Relaxed structures from a DFT study of these cases:
- a 2-atom Ag cluster on bare MgO(100)
- a single Ag adatom on bare MgO(100)
- a 3-atom Ag cluster on bare MgO(100)
- a 4-atom Ag cluster on bare MgO(100)
- a 5-atom Ag cluster on bare MgO(100)
- a 6-atom Ag cluster on bare MgO(100)

They can include metastable forms and reference structures, such as a clean host or a free molecule. Learned potentials proposed many of the starting structures, and made any amorphous part.

A slab (Ag4Mg48O48), relaxed in PBEsol with the first 32 atoms held:
100
Lattice="11.8655 0 0 0 11.8655 0 0 0 22.7" pbc="T T F"
O 1.465 1.476 2
O 4.431 1.476 2
O 7.398 1.476 2
O 10.364 1.476 2
Mg 2.948 2.96 2.04
Mg 5.915 2.96 2.04
Mg 8.881 2.96 2.04
Mg 11.847 2.96 2.04
O 1.465 4.443 2
O 4.431 4.443 2
O 7.398 4.443 2
O 10.364 4.443 2
Mg 2.948 5.926 2.04
Mg 5.915 5.926 2.04
Mg 8.881 5.926 2.04
Mg 11.847 5.926 2.04
O 1.465 7.409 2
O 4.431 7.409 2
O 7.398 7.409 2
O 10.364 7.409 2
Mg 2.948 8.892 2.04
Mg 5.915 8.892 2.04
Mg 8.881 8.892 2.04
Mg 11.847 8.892 2.04
O 1.465 10.376 2
O 4.431 10.376 2
O 7.398 10.376 2
O 10.364 10.376 2
Mg 2.948 11.859 2.04
Mg 5.915 11.859 2.04
Mg 8.881 11.859 2.04
Mg 11.847 11.859 2.04
Mg 1.466 1.474 4.137
Mg 4.435 1.473 4.131
Mg 7.396 1.474 4.133
Mg 10.361 1.473 4.135
O 2.943 2.962 4.138
O 5.915 2.958 4.13
O 8.883 2.96 4.135
O 11.849 2.968 4.149
Mg 1.468 4.444 4.123
Mg 4.434 4.444 4.135
Mg 7.396 4.443 4.135
Mg 10.36 4.443 4.128
O 2.944 5.922 4.141
O 5.916 5.927 4.131
O 8.883 5.925 4.135
O 11.849 5.917 4.149
Mg 1.467 7.41 4.138
Mg 4.435 7.413 4.133
Mg 7.395 7.412 4.134
Mg 10.36 7.413 4.134
O 2.948 8.892 4.133
O 5.915 8.894 4.13
O 8.88 8.893 4.13
O 11.848 8.891 4.133
Mg 1.466 10.375 4.135
Mg 4.432 10.375 4.135
Mg 7.397 10.376 4.134
Mg 10.363 10.375 4.135
O 2.948 11.86 4.133
O 5.915 11.858 4.131
O 8.881 11.859 4.132
O 11.848 11.861 4.134
Mg 2.988 2.932 6.23
Mg 8.857 2.943 6.233
Mg 11.831 2.915 6.247
Mg 5.917 2.96 6.231
O 4.436 4.441 6.246
Mg 5.916 5.927 6.234
Mg 8.857 5.944 6.234
Mg 2.992 5.957 6.245
Mg 11.826 5.975 6.246
Mg 2.951 8.897 6.234
Mg 5.915 8.895 6.228
Mg 8.878 8.897 6.229
Mg 11.847 8.9 6.233
Mg 2.95 11.853 6.231
Mg 5.915 11.856 6.228
Mg 8.879 11.854 6.229
Mg 11.847 11.851 6.232
O 1.469 1.477 6.267
O 4.438 1.47 6.261
O 7.394 1.472 6.264
O 10.357 1.47 6.259
O 1.476 4.433 6.286
O 7.397 4.443 6.264
O 10.344 4.439 6.266
O 1.468 7.408 6.261
O 4.441 7.418 6.258
O 7.394 7.414 6.263
O 10.355 7.418 6.253
O 1.465 10.376 6.267
O 4.432 10.376 6.267
O 7.398 10.376 6.266
O 10.364 10.376 6.267
Ag 1.503 4.594 8.479
Ag 10.594 4.524 8.667
Ag 3.014 5.083 10.562
Ag 0.29 4.858 10.754

A slab (Ag4Mg48O48), relaxed in rev-vdW-DF2 with the first 32 atoms held:
100
Lattice="11.8655 0 0 0 11.8655 0 0 0 22.7" pbc="T T F"
O 1.465 1.476 2
O 4.431 1.476 2
O 7.398 1.476 2
O 10.364 1.476 2
Mg 2.948 2.96 2.04
Mg 5.915 2.96 2.04
Mg 8.881 2.96 2.04
Mg 11.847 2.96 2.04
O 1.465 4.443 2
O 4.431 4.443 2
O 7.398 4.443 2
O 10.364 4.443 2
Mg 2.948 5.926 2.04
Mg 5.915 5.926 2.04
Mg 8.881 5.926 2.04
Mg 11.847 5.926 2.04
O 1.465 7.409 2
O 4.431 7.409 2
O 7.398 7.409 2
O 10.364 7.409 2
Mg 2.948 8.892 2.04
Mg 5.915 8.892 2.04
Mg 8.881 8.892 2.04
Mg 11.847 8.892 2.04
O 1.465 10.376 2
O 4.431 10.376 2
O 7.398 10.376 2
O 10.364 10.376 2
Mg 2.948 11.859 2.04
Mg 5.915 11.859 2.04
Mg 8.881 11.859 2.04
Mg 11.847 11.859 2.04
Mg 4.435 1.473 4.148
Mg 7.396 1.474 4.149
O 5.915 2.958 4.147
Mg 1.468 4.444 4.14
Mg 10.36 4.443 4.144
O 5.915 5.927 4.148
Mg 4.435 7.413 4.149
Mg 7.396 7.412 4.15
O 5.915 8.894 4.147
O 8.88 8.893 4.148
Mg 7.397 10.376 4.15
O 5.915 11.857 4.148
O 8.88 11.858 4.149
Mg 1.466 1.474 4.154
Mg 10.361 1.473 4.151
O 2.943 2.962 4.155
O 8.882 2.96 4.151
O 11.85 2.967 4.166
Mg 4.435 4.444 4.151
Mg 7.396 4.443 4.151
O 2.944 5.923 4.157
O 8.882 5.925 4.151
O 11.849 5.918 4.166
Mg 1.467 7.41 4.155
Mg 10.36 7.413 4.151
O 2.948 8.892 4.15
O 11.848 8.891 4.15
Mg 1.466 10.375 4.151
Mg 4.432 10.375 4.151
Mg 10.363 10.375 4.151
O 2.948 11.859 4.151
O 11.848 11.86 4.151
O 1.469 1.478 6.299
O 4.438 1.47 6.292
O 7.394 1.473 6.294
O 10.358 1.47 6.291
Mg 2.986 2.933 6.265
Mg 8.858 2.943 6.269
Mg 11.831 2.917 6.284
Mg 5.917 2.96 6.268
O 1.476 4.434 6.326
O 4.434 4.441 6.277
O 7.396 4.443 6.294
O 10.347 4.439 6.296
Mg 5.916 5.926 6.271
Mg 8.857 5.943 6.271
Mg 2.991 5.956 6.278
Mg 11.827 5.972 6.283
O 1.468 7.407 6.294
O 4.44 7.417 6.288
O 7.394 7.413 6.294
O 10.356 7.417 6.286
Mg 2.95 8.897 6.271
Mg 5.916 8.895 6.266
Mg 8.878 8.896 6.266
Mg 11.846 8.9 6.269
O 1.465 10.375 6.298
O 4.432 10.376 6.297
O 7.398 10.376 6.296
O 10.364 10.376 6.297
Mg 2.95 11.853 6.268
Mg 5.915 11.856 6.265
Mg 8.879 11.854 6.267
Mg 11.847 11.851 6.269
Ag 1.531 4.6 8.555
Ag 10.579 4.528 8.756
Ag 3.082 5.068 10.657
Ag 0.306 4.857 10.864

A slab (Ag5Mg48O48, net moment 1 μB), relaxed in r2SCAN+rVV10 with the first 32 atoms held:
101
Lattice="11.8655 0 0 0 11.8655 0 0 0 22.7" pbc="T T F"
O 1.465 1.476 2
O 4.431 1.476 2
O 7.398 1.476 2
O 10.364 1.476 2
Mg 2.948 2.96 2.04
Mg 5.915 2.96 2.04
Mg 8.881 2.96 2.04
Mg 11.847 2.96 2.04
O 1.465 4.443 2
O 4.431 4.443 2
O 7.398 4.443 2
O 10.364 4.443 2
Mg 2.948 5.926 2.04
Mg 5.915 5.926 2.04
Mg 8.881 5.926 2.04
Mg 11.847 5.926 2.04
O 1.465 7.409 2
O 4.431 7.409 2
O 7.398 7.409 2
O 10.364 7.409 2
Mg 2.948 8.892 2.04
Mg 5.915 8.892 2.04
Mg 8.881 8.892 2.04
Mg 11.847 8.892 2.04
O 1.465 10.376 2
O 4.431 10.376 2
O 7.398 10.376 2
O 10.364 10.376 2
Mg 2.948 11.859 2.04
Mg 5.915 11.859 2.04
Mg 8.881 11.859 2.04
Mg 11.847 11.859 2.04
O 11.844 0.004 4.122
Mg 1.468 1.474 4.114
Mg 4.433 1.476 4.12
Mg 7.397 1.476 4.12
Mg 10.363 1.476 4.117
O 2.946 2.961 4.121
O 5.916 2.961 4.117
O 8.883 2.959 4.122
O 11.847 2.956 4.132
Mg 1.465 4.443 4.127
Mg 4.434 4.444 4.119
Mg 7.397 4.444 4.12
Mg 10.362 4.443 4.124
O 2.943 5.929 4.127
O 5.914 5.926 4.118
O 8.882 5.924 4.119
O 11.852 5.927 4.128
Mg 1.465 7.411 4.112
Mg 4.432 7.41 4.122
Mg 7.397 7.41 4.119
Mg 10.362 7.409 4.121
O 2.948 8.884 4.122
O 5.914 8.891 4.118
O 8.878 8.89 4.115
O 11.849 8.883 4.119
Mg 1.466 10.376 4.114
Mg 4.434 10.375 4.117
Mg 7.396 10.373 4.12
Mg 10.36 10.374 4.115
O 2.951 11.864 4.118
O 5.917 11.859 4.118
O 8.881 11.863 4.12
O 1.476 1.495 6.247
O 4.439 1.482 6.225
O 7.399 1.477 6.239
Mg 2.968 2.968 6.204
Mg 5.916 2.959 6.202
Mg 8.866 2.969 6.203
Mg 11.846 2.976 6.221
O 1.468 4.445 6.247
O 4.437 4.443 6.238
O 7.396 4.445 6.238
O 10.36 4.442 6.244
Mg 2.966 5.915 6.21
Mg 5.918 5.928 6.203
Mg 8.877 5.929 6.204
Mg 11.832 5.917 6.212
O 4.434 7.406 6.234
O 7.398 7.408 6.236
O 10.361 7.405 6.232
Mg 2.968 8.912 6.216
Mg 5.918 8.89 6.206
Mg 8.877 8.889 6.205
Mg 11.822 8.912 6.21
O 1.465 10.376 6.164
O 4.446 10.376 6.228
O 7.394 10.373 6.235
O 10.347 10.372 6.205
Mg 2.972 11.845 6.214
Mg 8.864 11.844 6.202
Mg 11.846 11.826 6.215
Mg 5.917 11.862 6.208
O 10.349 1.488 6.258
O 1.465 7.391 6.284
Ag 1.435 8.187 8.634
Ag 10.686 0.818 8.739
Ag 1.513 0.872 8.683
Ag 2.876 10.406 9.113
Ag 0.176 10.46 9.336

A slab (Ag5Mg48O48, net moment 1 μB), relaxed in r2SCAN+rVV10 with the first 32 atoms held:
101
Lattice="11.8655 0 0 0 11.8655 0 0 0 22.7" pbc="T T F"
O 1.465 1.476 2
O 4.431 1.476 2
O 7.398 1.476 2
O 10.364 1.476 2
Mg 2.948 2.96 2.04
Mg 5.915 2.96 2.04
Mg 8.881 2.96 2.04
Mg 11.847 2.96 2.04
O 1.465 4.443 2
O 4.431 4.443 2
O 7.398 4.443 2
O 10.364 4.443 2
Mg 2.948 5.926 2.04
Mg 5.915 5.926 2.04
Mg 8.881 5.926 2.04
Mg 11.847 5.926 2.04
O 1.465 7.409 2
O 4.431 7.409 2
O 7.398 7.409 2
O 10.364 7.409 2
Mg 2.948 8.892 2.04
Mg 5.915 8.892 2.04
Mg 8.881 8.892 2.04
Mg 11.847 8.892 2.04
O 1.465 10.376 2
O 4.431 10.376 2
O 7.398 10.376 2
O 10.364 10.376 2
Mg 2.948 11.859 2.04
Mg 5.915 11.859 2.04
Mg 8.881 11.859 2.04
Mg 11.847 11.859 2.04
Mg 1.462 1.475 4.12
Mg 4.432 1.475 4.109
Mg 7.401 1.474 4.121
Mg 10.363 1.475 4.12
O 2.949 2.96 4.12
O 5.912 2.959 4.12
O 8.882 2.961 4.115
O 11.847 2.96 4.117
Mg 1.458 4.443 4.114
Mg 4.432 4.443 4.119
Mg 7.405 4.443 4.115
Mg 10.364 4.443 4.119
O 2.949 5.926 4.12
O 5.912 5.926 4.12
O 8.882 5.925 4.116
O 11.847 5.926 4.117
Mg 1.462 7.41 4.121
Mg 4.432 7.411 4.11
Mg 7.401 7.412 4.121
Mg 10.363 7.411 4.12
O 2.951 8.889 4.128
O 5.909 8.889 4.129
O 8.882 8.891 4.117
O 11.849 8.892 4.118
Mg 1.462 10.376 4.121
Mg 4.434 10.376 4.12
Mg 7.402 10.376 4.121
Mg 10.363 10.376 4.121
O 2.952 11.862 4.128
O 5.909 11.862 4.129
O 8.882 11.86 4.118
O 11.849 11.859 4.118
O 1.462 1.481 6.236
O 4.418 1.505 6.241
O 7.403 1.486 6.222
O 10.365 1.477 6.236
Mg 2.928 2.977 6.194
Mg 5.936 2.977 6.196
Mg 8.886 2.958 6.202
Mg 11.841 2.958 6.201
O 1.458 4.443 6.233
O 4.431 4.443 6.243
O 7.404 4.443 6.231
O 10.365 4.443 6.236
Mg 2.927 5.91 6.194
Mg 5.936 5.909 6.196
Mg 8.886 5.927 6.202
Mg 11.841 5.927 6.201
O 1.462 7.405 6.236
O 4.418 7.381 6.242
O 7.403 7.399 6.222
O 10.365 7.408 6.236
Mg 2.92 8.896 6.218
Mg 5.954 8.899 6.234
Mg 8.886 8.894 6.213
Mg 11.84 8.893 6.205
O 1.458 10.375 6.232
O 4.425 10.376 6.223
O 7.411 10.376 6.21
O 10.368 10.376 6.233
Mg 2.92 11.854 6.217
Mg 5.954 11.852 6.234
Mg 8.887 11.857 6.213
Mg 11.84 11.858 6.205
Ag 4.675 1.186 8.616
Ag 4.673 7.699 8.617
Ag 4.561 10.376 8.783
Ag 6.792 9.025 9.53
Ag 6.791 11.726 9.533

A slab (Ag5Mg48O48, net moment 1 μB), relaxed in r2SCAN+rVV10 with the first 32 atoms held:
101
Lattice="11.8655 0 0 0 11.8655 0 0 0 22.7" pbc="T T F"
O 1.465 1.476 2
O 4.431 1.476 2
O 7.398 1.476 2
O 10.364 1.476 2
Mg 2.948 2.96 2.04
Mg 5.915 2.96 2.04
Mg 8.881 2.96 2.04
Mg 11.847 2.96 2.04
O 1.465 4.443 2
O 4.431 4.443 2
O 7.398 4.443 2
O 10.364 4.443 2
Mg 2.948 5.926 2.04
Mg 5.915 5.926 2.04
Mg 8.881 5.926 2.04
Mg 11.847 5.926 2.04
O 1.465 7.409 2
O 4.431 7.409 2
O 7.398 7.409 2
O 10.364 7.409 2
Mg 2.948 8.892 2.04
Mg 5.915 8.892 2.04
Mg 8.881 8.892 2.04
Mg 11.847 8.892 2.04
O 1.465 10.376 2
O 4.431 10.376 2
O 7.398 10.376 2
O 10.364 10.376 2
Mg 2.948 11.859 2.04
Mg 5.915 11.859 2.04
Mg 8.881 11.859 2.04
Mg 11.847 11.859 2.04
Mg 1.468 1.476 4.12
Mg 4.432 1.475 4.119
Mg 7.394 1.475 4.12
Mg 10.364 1.475 4.11
O 2.948 2.96 4.117
O 5.913 2.961 4.115
O 8.884 2.96 4.12
O 11.846 2.96 4.119
Mg 1.471 4.443 4.115
Mg 4.432 4.443 4.119
Mg 7.391 4.443 4.115
Mg 10.364 4.443 4.119
O 2.948 5.926 4.118
O 5.913 5.925 4.116
O 8.884 5.926 4.12
O 11.847 5.926 4.12
Mg 1.468 7.41 4.121
Mg 4.432 7.41 4.12
Mg 7.394 7.411 4.121
Mg 10.363 7.41 4.11
O 2.947 8.891 4.119
O 5.914 8.89 4.117
O 8.886 8.89 4.13
O 11.843 8.89 4.128
Mg 1.468 10.376 4.121
Mg 4.433 10.375 4.121
Mg 7.394 10.376 4.121
Mg 10.362 10.375 4.119
O 2.947 11.859 4.118
O 5.913 11.86 4.117
O 8.886 11.861 4.129
O 11.844 11.861 4.128
O 1.468 1.481 6.235
O 4.43 1.477 6.235
O 7.393 1.485 6.222
O 10.376 1.504 6.242
Mg 0.002 2.976 6.195
Mg 2.955 2.958 6.201
Mg 5.909 2.958 6.202
Mg 8.86 2.977 6.196
O 1.472 4.443 6.233
O 4.431 4.443 6.236
O 7.391 4.443 6.23
O 10.365 4.442 6.242
Mg 0.002 5.909 6.195
Mg 2.955 5.927 6.202
Mg 5.909 5.927 6.202
Mg 8.859 5.909 6.196
O 1.469 7.405 6.236
O 4.43 7.408 6.236
O 7.392 7.4 6.222
O 10.376 7.381 6.241
Mg 0.011 8.895 6.219
Mg 2.955 8.893 6.205
Mg 5.909 8.894 6.212
Mg 8.84 8.898 6.233
O 1.473 10.375 6.231
O 4.429 10.375 6.233
O 7.385 10.376 6.214
O 10.37 10.376 6.223
Mg 0.012 11.856 6.219
Mg 2.955 11.858 6.205
Mg 5.909 11.858 6.213
Mg 8.841 11.854 6.23
Ag 10.119 1.187 8.612
Ag 10.122 7.691 8.611
Ag 10.248 10.372 8.747
Ag 8.117 9.022 9.734
Ag 8.137 11.723 9.776

A slab (Ag5Mg48O48, net moment 1 μB), relaxed in r2SCAN+rVV10 with the first 32 atoms held:
101
Lattice="11.8655 0 0 0 11.8655 0 0 0 22.7" pbc="T T F"
O 1.465 1.476 2
O 4.431 1.476 2
O 7.398 1.476 2
O 10.364 1.476 2
Mg 2.948 2.96 2.04
Mg 5.915 2.96 2.04
Mg 8.881 2.96 2.04
Mg 11.847 2.96 2.04
O 1.465 4.443 2
O 4.431 4.443 2
O 7.398 4.443 2
O 10.364 4.443 2
Mg 2.948 5.926 2.04
Mg 5.915 5.926 2.04
Mg 8.881 5.926 2.04
Mg 11.847 5.926 2.04
O 1.465 7.409 2
O 4.431 7.409 2
O 7.398 7.409 2
O 10.364 7.409 2
Mg 2.948 8.892 2.04
Mg 5.915 8.892 2.04
Mg 8.881 8.892 2.04
Mg 11.847 8.892 2.04
O 1.465 10.376 2
O 4.431 10.376 2
O 7.398 10.376 2
O 10.364 10.376 2
Mg 2.948 11.859 2.04
Mg 5.915 11.859 2.04
Mg 8.881 11.859 2.04
Mg 11.847 11.859 2.04
Mg 1.465 1.476 4.119
Mg 4.433 1.477 4.109
Mg 7.398 1.478 4.119
Mg 10.363 1.477 4.11
O 2.949 2.957 4.12
O 5.912 2.954 4.129
O 8.884 2.954 4.129
O 11.847 2.957 4.119
Mg 1.465 4.449 4.114
Mg 4.433 4.446 4.12
Mg 7.398 4.447 4.121
Mg 10.362 4.446 4.121
O 2.947 5.927 4.115
O 5.913 5.927 4.118
O 8.882 5.927 4.117
O 11.848 5.927 4.116
Mg 1.465 7.409 4.119
Mg 4.433 7.408 4.119
Mg 7.398 7.408 4.121
Mg 10.363 7.408 4.12
O 2.948 8.892 4.117
O 5.914 8.894 4.118
O 8.881 8.893 4.118
O 11.848 8.892 4.117
Mg 1.465 10.368 4.114
Mg 4.432 10.373 4.12
Mg 7.398 10.373 4.121
Mg 10.363 10.372 4.121
O 2.948 11.86 4.12
O 5.912 11.863 4.128
O 8.883 11.863 4.128
O 11.847 11.86 4.12
O 1.465 1.476 6.242
O 4.403 1.466 6.242
O 7.398 1.473 6.222
O 10.392 1.466 6.243
Mg 0 2.981 6.195
Mg 2.931 2.981 6.195
Mg 5.921 3 6.23
Mg 8.875 3 6.23
O 1.465 4.449 6.23
O 4.423 4.448 6.223
O 10.372 4.447 6.223
O 7.398 4.455 6.217
Mg 2.949 5.931 6.201
Mg 5.915 5.932 6.211
Mg 8.88 5.931 6.211
Mg 11.846 5.931 6.202
O 1.465 7.409 6.235
O 4.431 7.409 6.235
O 7.397 7.41 6.234
O 10.364 7.409 6.235
Mg 2.949 8.886 6.201
Mg 5.915 8.886 6.205
Mg 8.881 8.884 6.205
Mg 11.847 8.886 6.201
O 1.465 10.369 6.232
O 4.427 10.372 6.234
O 7.398 10.368 6.23
O 10.369 10.372 6.234
Mg -0.001 11.838 6.196
Mg 2.931 11.838 6.195
Mg 5.917 11.829 6.22
Mg 8.878 11.828 6.22
Ag 4.716 1.705 8.602
Ag 10.079 1.706 8.602
Ag 7.398 1.56 8.73
Ag 6.046 3.571 9.937
Ag 8.749 3.571 9.936

A slab (Ag5Mg48O48, net moment 1 μB), relaxed in r2SCAN+rVV10 with the first 32 atoms held:
101
Lattice="11.8655 0 0 0 11.8655 0 0 0 22.7" pbc="T T F"
O 1.465 1.476 2
O 4.431 1.476 2
O 7.398 1.476 2
O 10.364 1.476 2
Mg 2.948 2.96 2.04
Mg 5.915 2.96 2.04
Mg 8.881 2.96 2.04
Mg 11.847 2.96 2.04
O 1.465 4.443 2
O 4.431 4.443 2
O 7.398 4.443 2
O 10.364 4.443 2
Mg 2.948 5.926 2.04
Mg 5.915 5.926 2.04
Mg 8.881 5.926 2.04
Mg 11.847 5.926 2.04
O 1.465 7.409 2
O 4.431 7.409 2
O 7.398 7.409 2
O 10.364 7.409 2
Mg 2.948 8.892 2.04
Mg 5.915 8.892 2.04
Mg 8.881 8.892 2.04
Mg 11.847 8.892 2.04
O 1.465 10.376 2
O 4.431 10.376 2
O 7.398 10.376 2
O 10.364 10.376 2
Mg 2.948 11.859 2.04
Mg 5.915 11.859 2.04
Mg 8.881 11.859 2.04
Mg 11.847 11.859 2.04
Mg 1.466 1.476 4.12
Mg 4.427 1.476 4.121
Mg 7.397 1.476 4.118
Mg 10.367 1.476 4.121
O 2.947 2.961 4.117
O 5.92 2.962 4.128
O 8.877 2.962 4.128
O 11.847 2.96 4.117
Mg 1.465 4.442 4.119
Mg 4.428 4.442 4.12
Mg 7.398 4.442 4.11
Mg 10.367 4.442 4.121
O 2.947 5.927 4.116
O 5.918 5.926 4.12
O 8.88 5.926 4.12
O 11.848 5.926 4.117
Mg 1.465 7.409 4.119
Mg 4.425 7.409 4.114
Mg 7.398 7.409 4.12
Mg 10.37 7.409 4.115
O 2.947 8.891 4.116
O 5.917 8.893 4.119
O 8.879 8.892 4.12
O 11.848 8.892 4.117
Mg 1.466 10.377 4.119
Mg 4.428 10.377 4.12
Mg 7.398 10.376 4.11
Mg 10.367 10.376 4.121
O 2.948 11.858 4.117
O 5.92 11.856 4.129
O 8.876 11.856 4.128
O 11.847 11.858 4.118
O 1.464 1.476 6.234
O 4.421 1.476 6.222
O 7.399 1.476 6.222
O 10.372 1.476 6.229
Mg 2.942 2.959 6.209
Mg 5.875 2.955 6.226
Mg 8.912 2.958 6.222
Mg 11.854 2.96 6.204
O 1.465 4.443 6.234
O 10.368 4.448 6.232
O 4.427 4.45 6.225
O 7.405 4.47 6.244
Mg 2.943 5.925 6.201
Mg 5.893 5.944 6.195
Mg 8.901 5.943 6.197
Mg 11.854 5.925 6.201
O 1.465 7.409 6.235
O 4.424 7.409 6.229
O 7.398 7.409 6.24
O 10.37 7.41 6.232
Mg 2.942 8.893 6.201
Mg 5.892 8.875 6.195
Mg 8.901 8.875 6.197
Mg 11.853 8.894 6.201
O 7.406 10.348 6.244
O 1.465 10.375 6.234
O 4.427 10.368 6.224
O 10.368 10.37 6.233
Mg 2.942 11.859 6.208
Mg 5.876 11.863 6.226
Mg 8.912 11.861 6.222
Mg 11.855 11.858 6.205
Ag 7.195 4.158 8.604
Ag 7.196 10.66 8.604
Ag 7.358 1.476 8.703
Ag 5.652 0.123 10.301
Ag 5.651 2.829 10.302

A slab (Ag5Mg48O48, net moment 1 μB), relaxed in r2SCAN+rVV10 with the first 32 atoms held:
101
Lattice="11.8655 0 0 0 11.8655 0 0 0 22.7" pbc="T T F"
O 1.465 1.476 2
O 4.431 1.476 2
O 7.398 1.476 2
O 10.364 1.476 2
Mg 2.948 2.96 2.04
Mg 5.915 2.96 2.04
Mg 8.881 2.96 2.04
Mg 11.847 2.96 2.04
O 1.465 4.443 2
O 4.431 4.443 2
O 7.398 4.443 2
O 10.364 4.443 2
Mg 2.948 5.926 2.04
Mg 5.915 5.926 2.04
Mg 8.881 5.926 2.04
Mg 11.847 5.926 2.04
O 1.465 7.409 2
O 4.431 7.409 2
O 7.398 7.409 2
O 10.364 7.409 2
Mg 2.948 8.892 2.04
Mg 5.915 8.892 2.04
Mg 8.881 8.892 2.04
Mg 11.847 8.892 2.04
O 1.465 10.376 2
O 4.431 10.376 2
O 7.398 10.376 2
O 10.364 10.376 2
Mg 2.948 11.859 2.04
Mg 5.915 11.859 2.04
Mg 8.881 11.859 2.04
Mg 11.847 11.859 2.04
Mg 1.469 1.481 4.115
Mg 4.432 1.477 4.117
Mg 7.395 1.479 4.116
Mg 10.364 1.478 4.12
O 2.949 2.961 4.114
O 5.913 2.959 4.114
O 8.88 2.958 4.115
O 11.847 2.959 4.117
Mg 1.466 4.441 4.12
Mg 4.433 4.441 4.116
Mg 7.395 4.44 4.117
Mg 10.362 4.442 4.12
O 2.947 5.928 4.119
O 5.912 5.923 4.113
O 8.882 5.926 4.118
O 11.849 5.933 4.129
Mg 1.469 7.405 4.11
Mg 4.434 7.408 4.118
Mg 7.395 7.407 4.118
Mg 10.36 7.406 4.115
O 2.945 8.89 4.118
O 5.913 8.893 4.114
O 8.889 8.896 4.132
O 11.844 8.891 4.134
Mg 1.47 10.38 4.118
Mg 4.435 10.378 4.115
Mg 7.396 10.376 4.121
Mg 10.36 10.377 4.107
O 2.949 11.86 4.114
O 5.915 11.861 4.114
O 8.886 11.855 4.123
O 11.843 11.854 4.122
Mg 0.01 0.026 6.202
Mg 8.853 0.021 6.205
O 1.471 1.482 6.226
O 4.431 1.477 6.23
O 7.393 1.481 6.228
O 10.364 1.476 6.229
Mg 2.951 2.958 6.199
Mg 5.913 2.959 6.197
Mg 8.879 2.96 6.203
Mg 11.847 2.96 6.204
O 1.471 4.438 6.227
O 4.434 4.44 6.229
O 7.391 4.436 6.225
O 10.359 4.437 6.223
Mg 2.969 5.909 6.199
Mg 5.913 5.924 6.201
Mg 8.853 5.902 6.208
Mg 11.849 5.887 6.229
O 1.49 7.403 6.244
O 4.431 7.409 6.231
O 7.384 7.4 6.208
O 10.358 7.406 6.219
Mg 0.014 8.902 6.208
Mg 2.975 8.911 6.199
Mg 5.911 8.891 6.205
Mg 8.822 8.878 6.238
O 1.472 10.382 6.212
O 4.434 10.379 6.228
O 7.392 10.382 6.218
Mg 2.954 11.863 6.199
Mg 5.91 11.86 6.2
O 10.368 10.393 6.257
Ag 10.361 10.23 8.534
Ag 10.301 7.295 8.616
Ag 1.137 7.615 8.66
Ag 8.601 8.85 9.97
Ag 11.502 8.836 10.468

A slab (Ag5Mg48O48, net moment 1 μB), relaxed in r2SCAN+rVV10 with the first 32 atoms held:
101
Lattice="11.8655 0 0 0 11.8655 0 0 0 22.7" pbc="T T F"
O 1.465 1.476 2
O 4.431 1.476 2
O 7.398 1.476 2
O 10.364 1.476 2
Mg 2.948 2.96 2.04
Mg 5.915 2.96 2.04
Mg 8.881 2.96 2.04
Mg 11.847 2.96 2.04
O 1.465 4.443 2
O 4.431 4.443 2
O 7.398 4.443 2
O 10.364 4.443 2
Mg 2.948 5.926 2.04
Mg 5.915 5.926 2.04
Mg 8.881 5.926 2.04
Mg 11.847 5.926 2.04
O 1.465 7.409 2
O 4.431 7.409 2
O 7.398 7.409 2
O 10.364 7.409 2
Mg 2.948 8.892 2.04
Mg 5.915 8.892 2.04
Mg 8.881 8.892 2.04
Mg 11.847 8.892 2.04
O 1.465 10.376 2
O 4.431 10.376 2
O 7.398 10.376 2
O 10.364 10.376 2
Mg 2.948 11.859 2.04
Mg 5.915 11.859 2.04
Mg 8.881 11.859 2.04
Mg 11.847 11.859 2.04
Mg 1.467 1.477 4.12
Mg 4.43 1.477 4.121
Mg 7.397 1.477 4.118
Mg 10.367 1.478 4.117
O 8.876 2.948 4.125
O 2.95 2.96 4.12
O 5.914 2.955 4.121
O 11.851 2.954 4.119
Mg 1.467 4.443 4.118
Mg 4.429 4.445 4.121
Mg 7.395 4.444 4.117
Mg 10.366 4.443 4.114
O 2.947 5.926 4.12
O 5.911 5.928 4.117
O 8.881 5.935 4.12
O 11.848 5.934 4.124
Mg 1.465 7.408 4.123
Mg 4.431 7.409 4.12
Mg 7.397 7.408 4.123
Mg 10.364 7.407 4.116
O 2.948 8.893 4.119
O 5.915 8.895 4.12
O 8.885 8.892 4.128
O 11.843 8.89 4.127
Mg 1.468 10.375 4.119
Mg 4.43 10.374 4.119
Mg 7.396 10.376 4.123
Mg 10.365 10.375 4.126
O 2.95 11.857 4.119
O 5.917 11.86 4.123
O 8.88 11.862 4.133
O 11.846 11.856 4.122
O 1.472 1.47 6.226
O 4.432 1.476 6.242
Mg 0.005 2.97 6.218
Mg 2.95 2.956 6.212
Mg 5.896 2.977 6.204
Mg 8.885 2.996 6.222
O 1.479 4.444 6.238
O 4.427 4.446 6.238
O 7.381 4.446 6.207
O 10.364 4.442 6.162
Mg 2.953 5.93 6.21
Mg 5.91 5.93 6.208
Mg 8.856 5.907 6.219
Mg 11.864 5.909 6.222
O 1.466 7.413 6.236
O 4.431 7.411 6.238
O 7.395 7.413 6.234
Mg 2.951 8.891 6.205
Mg 5.911 8.889 6.206
Mg 8.865 8.901 6.212
Mg 11.864 8.903 6.21
O 1.47 10.375 6.238
O 4.43 10.374 6.239
O 7.394 10.377 6.245
O 10.367 10.374 6.248
Mg 0.002 11.849 6.203
Mg 5.898 11.847 6.205
Mg 8.881 11.84 6.222
Mg 2.949 11.859 6.205
O 7.381 1.464 6.27
O 10.376 1.456 6.252
O 10.363 7.43 6.288
Ag 7.738 2.132 8.717
Ag 10.435 2.062 8.695
Ag 10.334 6.642 8.652
Ag 11.812 4.415 9.022
Ag 9.112 4.344 9.34
